Relaxed structures: amorphous SiO2/HfO2 with an oxide layer of 75% Mo and 25% Sm

Each slab has the added oxide between SiO2 below and HfO2 above. Learned potentials melted, quenched and relaxed it. DFT then relaxed only its middle, for up to 12 steps.

A slab (Hf24Mo6O117Si24Sm2), relaxed in r2SCAN:
173
Lattice="10.5 0 0 0 10.5 0 0 0 30" pbc="T T F"
O 7.79 6.24 5.034
O 10.41 6.859 5.024
O 4.939 6.402 5.085
O 6.233 4.165 5.259
O 9.533 4.225 5.364
O 2.525 7.428 5.409
O 0.733 9.463 5.395
O 2.498 0.951 5.574
Si 6.339 5.727 5.589
Si 9.263 5.832 5.616
O 10.414 1.648 5.68
O 7.831 2.153 5.655
Si 0.988 7.881 5.744
O 5.089 1.95 5.818
Si 1.001 0.464 6.022
Si 6.422 2.822 6.126
Si 9.294 2.764 6.09
Si 3.802 6.824 6.201
Si 3.625 1.691 6.485
O 2.949 3.075 6.972
O 3.467 5.588 7.234
O 6.349 5.993 7.196
O 9.305 6.053 7.24
O 4.55 7.909 7.166
O 0.857 7.606 7.347
O 0.977 0.293 7.627
O 1.061 4.887 7.583
O 3.947 0.714 7.719
O 9.174 3.035 7.713
O 6.599 3.22 7.713
O 7.126 8.416 7.67
Si 2.572 4.368 7.846
Si 5.906 7.375 7.901
Si 0.24 6.236 7.976
O 9.079 9.995 8.359
O 6.504 0.295 8.464
Si 7.905 3.385 8.69
Si 7.565 9.588 8.689
Si 4.971 0.548 8.926
Si 0.052 10.42 8.881
O 2.684 3.933 9.418
O 8.07 4.827 9.488
O 5.666 7.174 9.485
O 0.3 6.413 9.557
O 10.38 1.202 9.836
O 0.787 9.278 9.764
O 4.452 9.774 9.77
O 4.884 1.848 9.879
O 7.772 2.342 9.922
O 7.444 9.003 10.209
Si 6.44 7.831 10.756
Si 2.349 3.733 11.014
Si 8.153 5.295 11.07
Si 0.519 6.194 11.146
Si 1.161 9.114 11.333
Si 0.083 1.447 11.42
O 1.208 2.631 11.445
O 7.305 6.635 11.406
Si 4.2 9.559 11.357
Si 4.769 1.941 11.493
Si 7.721 2.51 11.539
O 1.783 5.209 11.457
O 9.658 5.486 11.618
O 2.742 8.944 11.59
O 3.736 3.195 11.742
O 0.588 7.673 11.833
O 5.38 8.513 11.791
O 7.605 4.068 11.954
O 4.194 0.525 12.067
O 9.126 1.848 12.062
O 6.29 1.964 12.089
O 0.581 10.487 12.055
O 4.521 6.813 13.959
O 6.274 0.063 14.427
O 1.659 5.514 14.402
O 0.319 1.489 14.45
O 1.991 9.614 14.741
O 9.521 9.478 14.994
O 9.373 6.093 15.098
Mo 0.49 10.472 15.165
O 5.717 4.679 15.34
Mo 5.301 6.51 15.404
O 6.893 7.262 15.468
Mo 0.534 5.884 15.62
O 2.653 2.418 15.743
O 4.916 8.777 15.862
O 7.966 2.826 15.965
Mo 5.797 10.356 16.008
O 5.5 1.906 16.228
O 0.712 7.567 16.347
Sm 8.803 7.954 16.509
Mo 6.744 3.729 16.654
Sm 2.735 8.604 16.71
O 4.074 6.542 16.832
O 0.787 0.024 17.001
Mo 3.746 2.209 16.987
O 7.592 5.258 17.049
O 7.294 10.014 16.976
O 4.031 0.187 17.063
O 0.651 4.82 17.055
O 4.335 3.841 17.512
O 2.829 1.706 18.549
O 6.665 3.46 18.537
O 2.186 6.808 18.616
O 9.283 6.583 18.67
O 9.271 9.166 18.717
O 9.211 1.179 18.845
Hf 3.844 5.558 18.775
O 5.801 1.149 18.914
O 2.347 9.463 18.905
Hf 0.383 0.011 18.997
O 9.38 4.027 19.013
O 2.279 4.271 19.049
O 5.827 6.147 18.989
O 5.722 9.111 18.999
Hf 0.513 5.285 19.109
Hf 7.521 0.015 19.188
Hf 7.687 5.278 19.181
Hf 4.151 0.031 19.334
O 0.754 1.541 20.271
Hf 5.878 2.632 20.385
Hf 9.363 2.591 20.378
Hf 2.429 2.794 20.394
Hf 5.773 7.709 20.415
Hf 9.312 7.886 20.363
Hf 2.243 7.951 20.366
O 3.921 6.763 20.471
O 4.259 4.029 20.63
O 7.628 6.749 20.639
O 0.541 6.751 20.589
O 4.066 1.475 20.748
O 7.581 1.475 20.676
O 0.492 9.311 20.749
O 7.636 9.277 20.807
O 0.589 4.002 20.868
O 7.525 4.025 20.854
O 4.022 9.226 20.896
O 2.334 2.876 22.495
O 5.832 2.875 22.495
O 9.333 2.876 22.496
O 2.331 8.126 22.496
O 5.833 8.126 22.498
O 9.333 8.126 22.498
O 9.333 0.15 22.695
O 2.334 0.151 22.691
O 5.835 0.15 22.69
O 2.336 5.401 22.688
O 5.832 5.4 22.691
O 9.334 5.399 22.694
Hf 0.585 4.287 22.979
Hf 4.084 4.286 22.98
Hf 7.582 4.287 22.98
Hf 0.584 9.536 22.982
Hf 4.083 9.538 22.98
Hf 7.583 9.537 22.984
Hf 2.335 1.623 24.078
Hf 5.834 1.621 24.078
Hf 9.333 1.622 24.08
Hf 2.335 6.871 24.078
Hf 5.833 6.871 24.08
Hf 9.335 6.871 24.081
O 0.584 2.913 24.449
O 4.08 8.165 24.45
O 0.584 0.474 24.505
O 4.085 0.475 24.505
O 7.583 0.474 24.509
O 4.083 2.915 24.451
O 7.58 2.914 24.45
O 0.587 5.722 24.504
O 4.084 5.724 24.507
O 7.582 5.725 24.504
O 0.584 8.161 24.453
O 7.583 8.164 24.456

A slab (Hf24Mo6O117Si24Sm2), relaxed in r2SCAN:
173
Lattice="10.5 0 0 0 10.5 0 0 0 30" pbc="T T F"
O 7.074 5.351 5.025
O 8.519 3.264 5.096
O 4.987 6.878 5.185
O 9.658 9.838 5.217
O 0.181 1.954 5.364
O 0.359 4.674 5.377
O 10.15 7.222 5.388
O 5.812 2.971 5.463
O 3.707 4.437 5.5
O 2.232 6.563 5.455
O 7.643 7.976 5.466
Si 7.146 3.866 5.694
Si 6.57 6.749 5.675
Si 9.993 3.36 5.787
Si 3.713 6.039 5.848
Si 9.18 8.419 5.892
Si 0.029 0.477 6.016
Si 0.732 6.16 5.956
O 3.584 1.677 6.108
Si 4.358 3.107 6.197
O 1.559 10.446 6.224
Si 2.772 0.63 7.067
O 7.267 3.893 7.318
O 6.54 6.491 7.264
O 9.819 3.483 7.399
O 9.779 0.637 7.461
O 3.912 6.239 7.452
O 9.44 8.628 7.511
O 0.684 6.24 7.586
O 3.672 9.899 7.668
O 4.418 3.445 7.767
O 2.139 1.494 8.295
Si 8.556 4.02 8.273
Si 5.299 6.483 8.276
Si 9.726 9.904 8.537
O 8.817 5.601 8.596
Si 10.319 6.208 8.94
O 5.234 7.967 8.88
Si 4.192 9.191 8.992
Si 4.538 3.885 9.339
O 5.382 5.291 9.361
O 0.579 10.136 9.398
O 8.454 10 9.526
O 8.364 3.111 9.588
Si 1.337 1.063 9.659
O 2.853 8.647 9.715
O 10.212 7.596 9.8
O 0.742 5.28 9.909
O 4.981 10.266 9.886
O 3.041 4.111 9.97
O 0.249 2.183 10.096
O 5.246 2.845 10.351
Si 9.307 2.517 10.76
Si 2.125 5.16 10.771
O 2.335 0.853 10.926
O 3.05 6.46 11.066
Si 8.32 10.118 11.144
Si 2.885 8.071 11.222
Si 10.36 7.866 11.419
O 8.685 1.189 11.477
Si 5.261 9.986 11.457
O 6.845 9.666 11.636
O 9.391 9.094 11.814
O 9.433 3.722 11.865
O 1.391 8.254 11.866
O 4.185 8.809 11.924
Si 5.277 2.514 11.97
O 9.914 6.462 12.112
O 4.983 0.892 12.183
O 1.453 4.8 12.238
Si 10.327 4.931 12.525
O 3.797 2.985 12.586
Mo 2.55 1.563 12.685
O 6.565 3.023 12.697
O 1.026 2.194 13.074
O 2.825 0.382 13.848
O 10.095 4.764 14.096
Sm 8.138 3.289 14.278
O 3.842 5.285 14.433
O 7.448 0.983 14.683
O 6.747 5.003 14.798
Sm 1.641 5.661 14.96
O 2.957 7.622 15.384
Mo 5.139 4.694 15.482
O 4.955 3.01 15.618
O 0.08 7.404 15.646
O 9.937 2.246 15.724
O 1.91 3.459 15.77
O 7.943 8.156 15.935
Mo 7.245 1.097 16.402
O 7.54 2.814 16.57
Mo 0.848 2.439 16.701
Mo 9.231 7.456 16.752
O 5.612 0.482 16.907
O 1.565 0.875 17.099
O 4.964 5.523 17.122
O 8.797 5.712 17.071
Mo 3.143 7.637 17.111
O 8.519 0.097 17.209
O 2.013 5.902 17.158
O 4.623 8.466 17.46
O 1.954 8.803 17.748
O 0.498 3.367 18.283
O 9.495 8.374 18.408
Hf 5.21 0.152 18.874
O 3.475 1.327 18.855
O 7.018 1.282 18.934
O 6.803 3.999 18.914
O 3.506 4.031 18.957
Hf 8.479 5.175 19.021
O 6.927 6.505 18.966
O 3.401 6.617 19.007
Hf 1.907 10.479 19.045
Hf 1.78 5.123 19.079
O 10.421 5.979 19.134
O 10.443 0.716 19.188
Hf 5.176 5.225 19.182
Hf 8.56 10.329 19.275
O 6.641 9.323 19.455
O 3.777 9.506 19.788
O 8.892 3.582 20.263
O 1.385 8.866 20.312
Hf 0.009 2.355 20.434
Hf 6.935 2.603 20.444
Hf 10.344 7.588 20.389
Hf 3.477 2.606 20.453
Hf 7.039 7.718 20.52
O 1.597 3.64 20.589
Hf 3.206 7.816 20.575
O 5.231 1.206 20.825
O 5.195 3.793 20.776
O 8.794 8.883 20.752
O 1.804 1.116 20.895
O 8.626 1.153 20.948
O 8.601 6.314 20.891
O 1.686 6.379 20.922
O 5.152 6.708 20.882
O 3.428 2.307 22.582
O 6.933 2.304 22.581
O 10.431 2.307 22.585
O 3.428 7.558 22.583
O 6.933 7.554 22.579
O 10.434 7.555 22.579
O 3.431 5.028 22.778
O 6.931 5.026 22.772
O 10.432 5.027 22.78
O 3.43 10.279 22.78
O 6.932 10.276 22.775
O 10.43 10.278 22.775
Hf 1.679 0.893 23.067
Hf 5.182 0.891 23.064
Hf 8.681 0.893 23.066
Hf 1.682 6.143 23.067
Hf 5.181 6.142 23.063
Hf 8.682 6.141 23.061
Hf 3.431 3.555 24.167
Hf 6.931 3.556 24.164
Hf 10.431 3.555 24.171
Hf 3.43 8.806 24.168
Hf 6.932 8.804 24.164
Hf 10.43 8.805 24.165
O 1.681 2.261 24.542
O 5.18 2.259 24.536
O 8.681 2.261 24.541
O 1.679 7.51 24.541
O 5.183 7.508 24.537
O 8.682 7.51 24.534
O 1.681 4.704 24.594
O 5.182 4.701 24.59
O 8.677 4.703 24.592
O 1.678 9.953 24.593
O 5.182 9.95 24.591
O 8.68 9.952 24.592

A slab (Hf24Mo6O117Si24Sm2), relaxed in r2SCAN:
173
Lattice="10.5 0 0 0 10.5 0 0 0 30" pbc="T T F"
O 1.726 0.815 5.059
O 8.563 4.352 5.113
O 8.873 7.211 5.192
O 9.904 9.843 5.18
O 4.494 1.259 5.258
O 7.326 1.817 5.383
O 9.898 2.016 5.417
O 2.766 3.223 5.44
Si 0.227 0.651 5.721
O 5.592 3.574 5.664
O 6.58 5.995 5.721
Si 2.967 1.622 5.751
Si 8.563 2.838 5.798
Si 8.208 5.837 5.769
Si 5.797 2.002 5.926
O 1.761 5.754 5.945
Si 9.53 8.482 6.008
Si 2.728 4.519 6.394
Si 5.654 4.928 6.53
O 0.451 7.987 6.562
O 4.114 5.325 6.655
Si 1.43 6.865 7.096
O 8.553 8.902 7.221
O 0.432 0.506 7.337
O 2.876 1.287 7.345
O 8.64 5.703 7.339
O 8.455 3.114 7.412
O 5.712 1.647 7.497
O 2.737 7.598 7.726
O 2.188 3.916 7.809
O 6.353 4.644 7.976
Si 7.969 4.474 8.186
Si 1.719 0.686 8.32
O 0.811 6.047 8.348
O 6.681 10.021 8.639
Si 8.082 9.222 8.719
Si 5.904 0.895 8.888
O 2.219 9.8 8.922
Si 1.695 4.864 9.077
Si 2.585 8.269 9.222
O 7.884 7.801 9.468
O 9.071 10.156 9.607
O 1.358 1.555 9.658
O 8.289 4.537 9.744
O 4.72 0.239 9.816
O 6.632 1.983 9.825
O 4.103 8.159 9.901
O 0.537 4.242 10.044
O 2.904 5.233 10.054
O 1.68 7.72 10.412
Si 4.844 9.348 10.685
Si 7.58 7.849 11.057
O 6.227 8.721 11.224
Si 9.139 10.281 11.238
Si 1.201 1.368 11.271
Si 7.957 4.789 11.291
Si 6.833 1.989 11.43
O 7.419 6.307 11.547
O 0.174 0.146 11.623
Si 0.388 4.193 11.63
O 8.097 0.986 11.701
O 7.036 3.565 11.831
Sm 2.832 6.512 11.834
O 8.721 8.777 11.769
O 2.686 1.335 11.936
O 0.499 2.631 12.008
O 9.364 4.656 12.108
O 4.099 9.707 12.092
O 5.459 1.506 12.153
Si 4.061 0.767 12.541
O 1.214 5.12 12.658
O 4.732 5.828 13.384
O 2.407 7.911 13.931
O 8.522 10.201 14.073
O 4.019 0.869 14.173
O 7.455 5.415 14.22
O 8.76 2.713 14.341
O 5.556 3.32 14.502
Mo 5.785 5.052 14.549
Sm 9.859 4.694 14.566
Mo 8.915 1.064 14.997
O 0.246 0.853 15.059
O 6.638 1.04 15.124
Mo 5.032 1.501 15.601
Mo 2.876 8.109 15.577
O 4.625 8.42 15.625
O 1.038 3.801 15.726
O 9.579 6.614 15.827
O 3.626 2.772 16.116
O 5.34 5.526 16.287
O 2.701 6.476 16.275
O 1.875 9.453 16.299
Si 2.189 3.273 16.679
O 4.643 0.246 16.759
O 8.988 0.848 16.848
O 7.95 4.599 16.824
O 7.277 8.267 16.842
Hf 0.447 0.259 16.956
Mo 8.909 7.559 17.148
O 6.237 2.365 17.151
O 10.012 8.911 17.318
O 1.632 1.909 17.534
Hf 5.456 8.893 17.596
O 2.597 4.427 17.831
Hf 4.106 5.996 17.818
Mo 6.968 3.733 17.945
O 3.488 8.144 18.042
O 8.979 6.714 18.676
O 5.41 4.352 18.804
O 5.639 7.135 18.756
O 5.857 10.08 19.044
O 0.667 10.469 19.136
O 7.975 3.267 19.293
O 0.456 3.438 19.448
O 1.076 6.95 19.387
Hf 1.83 1.763 19.649
Hf 2.146 8.787 19.631
Hf 1.781 5.027 19.7
O 3.171 0.27 19.859
O 3.614 5.861 19.901
O 3.048 3.258 20.323
O 8.9 8.671 20.689
Hf 4.954 3.558 20.767
Hf 9.86 6.93 20.757
Hf 5.162 7.042 20.763
O 3.699 8.496 20.795
Hf 4.967 10.308 20.759
O 8.764 1.512 20.946
Hf 9.517 3.392 20.871
Hf 9.844 10.382 20.889
O 8.812 5.259 20.951
O 5.657 1.751 21.146
O 0.831 1.58 21.326
O 5.916 5.217 21.344
O 0.926 8.793 21.276
O 0.844 5.239 21.387
O 6.137 8.701 21.355
O 10.107 3.45 22.948
O 10.105 6.951 22.949
O 10.105 10.449 22.949
O 4.857 3.45 22.954
O 4.855 6.952 22.954
O 4.854 10.451 22.954
O 2.136 3.451 23.147
O 2.134 6.95 23.148
O 2.133 10.451 23.148
O 7.384 3.451 23.151
O 7.382 6.954 23.152
O 7.382 10.452 23.151
Hf 1.022 1.701 23.432
Hf 6.271 1.702 23.439
Hf 1.023 5.199 23.432
Hf 6.272 5.202 23.438
Hf 1.021 8.7 23.432
Hf 6.269 8.702 23.441
Hf 3.608 3.449 24.538
Hf 8.86 3.45 24.535
Hf 3.605 6.949 24.538
Hf 8.858 6.951 24.535
Hf 3.605 10.45 24.539
Hf 8.858 10.45 24.535
O 4.902 1.7 24.911
O 10.153 1.702 24.903
O 4.902 5.2 24.908
O 10.154 5.199 24.903
O 4.901 8.7 24.913
O 10.153 8.701 24.906
O 2.46 1.701 24.961
O 7.713 1.702 24.964
O 2.462 5.2 24.962
O 7.714 5.203 24.963
O 2.46 8.7 24.96
O 7.713 8.703 24.964

A slab (Hf24Mo6O117Si24Sm2), relaxed in r2SCAN:
173
Lattice="10.5 0 0 0 10.5 0 0 0 30" pbc="T T F"
O 9.453 1.031 5.045
O 0.976 9.902 5.037
O 2.692 1.472 5.057
O 9.105 8.671 5.244
O 3.424 9.337 5.23
O 3.265 4.152 5.28
O 4.354 6.725 5.303
O 8.498 3.562 5.426
Si 9.963 10.041 5.556
O 0.69 3.065 5.675
O 5.934 4.643 5.715
Si 2.359 10.477 5.652
Si 9.647 2.476 5.84
Si 2.338 2.895 5.807
O 8.193 6.123 5.77
Si 4.397 5.188 5.918
Si 4.208 8.184 6.05
Si 7.524 4.675 6.155
O 5.645 8.907 6.328
Si 8.807 7.499 6.377
O 10.143 7.243 7.24
O 9.979 10.101 7.178
O 2.252 0.192 7.284
O 9.347 2.107 7.403
O 2.799 2.696 7.364
O 3.351 7.867 7.403
O 7.481 0.161 7.53
O 3.961 5.355 7.486
O 7.769 8.031 7.484
Si 6.704 9.219 7.513
O 7.533 4.379 7.741
Si 9.003 0.622 7.96
Si 2.952 1.328 8.229
Si 3.072 6.487 8.238
O 1.5 6.109 8.372
O 4.458 0.77 8.492
Si 0.024 6.631 8.687
O 5.794 9.042 8.857
O 9.612 5.351 9.01
Si 8.216 4.584 9.178
O 9.274 0.506 9.505
Si 4.674 9.99 9.503
O 2.333 1.629 9.695
O 3.618 6.45 9.783
O 8.488 3.141 9.852
O 3.163 9.472 9.859
O 10.468 7.614 9.993
O 7.227 5.391 10.167
O 2.928 3.898 10.336
Si 3.639 5.235 10.85
O 0.84 10.158 10.924
Si 9.847 0.261 10.976
O 5.214 10.301 10.992
Si 2.934 2.374 11.098
Si 2.412 10.03 11.2
O 7.062 1.422 11.334
Si 8.218 2.534 11.32
O 4.588 2.355 11.389
O 5.093 4.833 11.359
Si 9.851 7.986 11.459
O 9.105 9.442 11.533
Si 6.649 5.005 11.636
O 9.561 1.681 11.744
Si 5.546 1.146 11.797
O 8.61 6.988 11.752
O 2.799 0.884 11.958
O 7.583 3.766 12.192
O 2.839 5.721 12.247
O 2.782 8.84 12.3
O 1.98 3.135 12.405
O 0.292 7.793 12.77
O 6.581 6.059 12.868
Si 7.66 7.214 13.04
O 6.942 8.69 12.993
O 5.593 0.753 13.415
Mo 2.033 4.574 13.473
O 8.427 0.374 13.992
O 0.403 5.093 14.042
Mo 3.039 8.373 14.037
Mo 6.928 10.133 14.111
O 4.673 8.138 14.341
O 8.506 7.181 14.4
Hf 10.465 7.066 14.611
O 2.134 6.996 14.696
O 3.047 4.187 14.76
O 1.035 1.467 14.884
O 2.53 9.742 15.07
O 0.022 8.909 15.634
O 6.85 9.59 15.754
Mo 0.909 0.111 15.895
O 7.64 2.427 16.289
O 7.542 4.923 16.309
O 9.906 6.393 16.577
O 9.686 0.64 16.662
Sm 8.642 9.018 17.34
O 1.639 0.327 17.471
Mo 8.586 5.542 17.475
Mo 8.622 1.914 17.569
O 9.411 3.687 17.723
O 7.535 7.091 17.77
O 7.543 0.423 18.008
O 10.223 1.647 19.13
O 10.287 8.953 19.141
O 10.19 5.818 19.193
O 7.82 2.422 19.309
Sm 1.033 3.746 19.261
O 7.738 5.2 19.324
O 2.348 5.69 19.333
O 5.188 8.947 19.326
O 2.39 1.873 19.429
O 5.283 1.971 19.439
O 5.207 5.446 19.385
O 2.331 8.932 19.444
O 7.649 8.931 19.529
Hf 1.179 0.206 19.638
Hf 6.282 0.143 19.715
Hf 6.316 7.212 19.68
Hf 1.089 7.273 19.755
Hf 6.25 3.738 19.867
Hf 3.71 1.981 20.922
Hf 9.061 1.976 20.919
Hf 3.665 5.468 20.885
Hf 9.027 5.479 20.927
Hf 3.742 8.958 20.914
Hf 9.07 9.005 20.947
O 10.085 3.732 20.961
O 10.18 0.194 21.148
O 4.839 7.222 21.136
O 4.832 0.189 21.168
O 4.832 3.737 21.247
O 10.157 7.282 21.234
O 7.6 0.34 21.273
O 2.348 3.769 21.304
O 7.571 7.091 21.298
O 2.33 0.204 21.366
O 7.565 3.744 21.426
O 2.32 7.221 21.398
O 3.479 1.982 23.034
O 8.729 1.981 23.036
O 3.478 5.475 23.032
O 8.728 5.477 23.037
O 3.477 8.98 23.03
O 8.726 8.979 23.035
O 0.951 1.984 23.231
O 6.2 1.976 23.224
O 0.949 5.479 23.228
O 6.2 5.473 23.229
O 0.949 8.98 23.23
O 6.199 8.975 23.227
Hf 2.065 0.232 23.516
Hf 7.316 0.227 23.517
Hf 2.068 3.732 23.518
Hf 7.318 3.726 23.517
Hf 2.063 7.229 23.514
Hf 7.314 7.225 23.518
Hf 4.733 1.975 24.618
Hf 9.981 1.981 24.621
Hf 4.729 5.473 24.618
Hf 9.981 5.478 24.621
Hf 4.727 8.975 24.615
Hf 9.978 8.978 24.62
O 0.626 0.231 25.042
O 3.435 0.226 24.989
O 5.877 0.225 25.039
O 8.684 0.229 24.992
O 0.629 3.732 25.047
O 3.437 3.73 24.994
O 5.88 3.722 25.043
O 8.687 3.729 24.994
O 0.625 7.228 25.043
O 3.433 7.23 24.985
O 5.874 7.223 25.042
O 8.683 7.232 24.992

A slab (Hf24Mo6O117Si24Sm2), relaxed in r2SCAN:
173
Lattice="10.5 0 0 0 10.5 0 0 0 31" pbc="T T F"
O 9.097 1.572 5.45
O 8.231 4.339 5.539
O 7.171 6.848 5.54
O 8.261 9.441 5.596
O 0.413 10.182 5.839
Si 9.341 0.075 6.101
Si 8.939 3.014 6.242
O 5.529 4.785 6.21
Si 7.1 5.345 6.221
Si 7.196 8.347 6.228
O 5.653 8.899 6.246
O 3.192 10.084 6.191
O 5.599 0.946 6.424
O 2.897 3.779 6.663
O 10.487 3.394 6.753
Si 4.717 10.113 6.811
Si 1.708 10.411 6.823
O 1.726 1.472 7.262
O 7.702 2.66 7.266
Si 1.526 3.075 7.327
Si 4.393 4.19 7.269
Si 6.295 1.896 7.563
O 9.164 0.213 7.719
O 7.541 5.536 7.78
O 7.702 8.119 7.757
O 5.116 2.912 7.965
O 1.435 9.415 8.079
O 4.487 10.1 8.42
O 4.138 5.215 8.502
Si 7.386 6.855 8.724
O 6.744 0.899 8.754
O 1.603 3.578 8.86
O 3.213 7.521 8.921
Si 8.28 0.438 9.039
O 5.848 6.997 9.223
Si 2.149 8.678 9.343
Si 4.336 6.476 9.463
O 8.169 9.585 9.92
O 8.37 6.692 9.982
Si 4.458 10.207 10.016
O 8.846 1.578 10.055
O 0.91 8.108 10.188
O 4.363 1.26 10.439
Si 1.641 4.095 10.403
O 3.012 9.579 10.386
O 1.504 5.681 10.645
O 5.652 9.41 10.73
O 3.06 3.472 10.938
O 4.145 6.117 11.025
Si 7.189 9.511 11.22
O 1.723 1.288 11.337
O 0.44 3.505 11.348
Si 3.256 1.926 11.382
Si 1.003 7.042 11.395
Si 8.334 1.667 11.611
Si 8.48 6.869 11.594
O 7.555 3.043 11.875
O 7.387 0.411 12.004
O 10.032 6.928 12.029
O 7.648 8.198 12.035
Si 0.62 2.143 12.203
O 7.874 5.613 12.366
O 9.681 1.519 12.497
Si 4.217 5.517 12.55
O 5.512 4.544 12.595
O 2.007 7.625 12.556
Si 7.084 4.292 12.788
O 3.707 1.656 12.922
O 4.396 9.533 13.154
O 2.981 4.828 13.273
O 4.464 6.911 13.445
O 1.347 2.268 13.674
Mo 3.344 8.351 13.698
Si 2.561 1.145 13.964
O 2.004 10.129 14.049
O 7.408 3.974 14.351
O 6.345 1.314 14.893
Sm 2.642 3.97 15.284
O 3.016 1.425 15.483
O 4.982 3.536 15.511
O 0.548 5.395 15.513
O 3.174 8.458 15.483
Mo 6.574 2.815 15.592
O 8.825 2.236 15.708
O 3.484 5.941 16.286
O 0.976 2.776 16.404
Hf 2.272 10.104 16.361
O 0.338 0.157 16.652
O 10.234 7.966 16.674
Mo 10.042 1.931 16.888
Mo 10.446 6.219 16.918
O 5.353 7.901 17.129
O 5.939 0.001 17.431
O 6.742 2.67 17.456
O 8.84 5.695 17.529
O 3.59 3.815 17.839
Mo 4.206 5.489 17.811
O 3.212 0.436 17.89
O 5.977 5.434 17.903
O 1.693 8.975 18.068
O 8.944 0.671 18.166
O 1.107 5.956 18.214
Mo 6.064 8.982 18.225
O 9.683 3.087 18.255
O 7.938 8.451 18.337
Hf 10.047 9.383 18.297
Sm 4.635 1.931 18.699
Hf 8.023 2.312 19.117
Hf 7.601 6.247 19.102
O 3.589 6.366 19.239
O 4.676 9.407 19.534
Hf 2.603 9.983 19.602
O 0.576 0.124 19.687
O 6.479 1.11 19.745
O 6.1 7.427 19.714
O 7.332 4.194 19.842
O 10.401 7.888 19.771
Hf 1.585 6.596 20.19
O 2.999 1.403 20.359
O 1.891 4.614 20.478
O 4.499 3.641 20.621
O 2.825 8.188 20.807
O 8.329 6.469 20.876
O 8.695 1.753 20.953
Hf 4.845 7.856 21.173
Hf 2.608 3.163 21.41
O 8.626 9.706 21.36
Hf 7.059 0.51 21.549
Hf 10.319 0.616 21.461
Hf 6.169 4.189 21.452
Hf 9.546 7.812 21.681
O 0.541 6.405 21.884
O 0.849 2.281 21.988
O 5.529 6.035 21.969
O 5.827 9.408 21.977
O 6.193 2.312 22.108
O 0.524 9.357 22.084
O 2.133 0.668 23.647
O 2.135 4.172 23.648
O 7.385 0.676 23.653
O 7.385 4.166 23.653
O 2.134 7.67 23.652
O 7.384 7.67 23.652
O 4.857 0.671 23.843
O 10.106 0.67 23.842
O 4.857 4.169 23.846
O 10.107 4.171 23.844
O 4.858 7.67 23.847
O 10.106 7.671 23.846
Hf 0.721 2.421 24.128
Hf 5.974 2.42 24.139
Hf 0.722 5.921 24.134
Hf 5.971 5.919 24.136
Hf 0.722 9.421 24.132
Hf 5.972 9.422 24.134
Hf 3.385 0.669 25.232
Hf 8.637 0.67 25.237
Hf 3.385 4.168 25.235
Hf 8.637 4.169 25.237
Hf 3.386 7.669 25.236
Hf 8.636 7.67 25.236
O 2.091 2.421 25.602
O 7.342 2.423 25.616
O 2.091 5.92 25.609
O 7.342 5.921 25.609
O 2.091 9.424 25.607
O 7.342 9.424 25.607
O 4.532 2.418 25.661
O 9.785 2.419 25.657
O 4.533 5.918 25.66
O 9.783 5.92 25.66
O 4.532 9.419 25.658
O 9.783 9.42 25.66
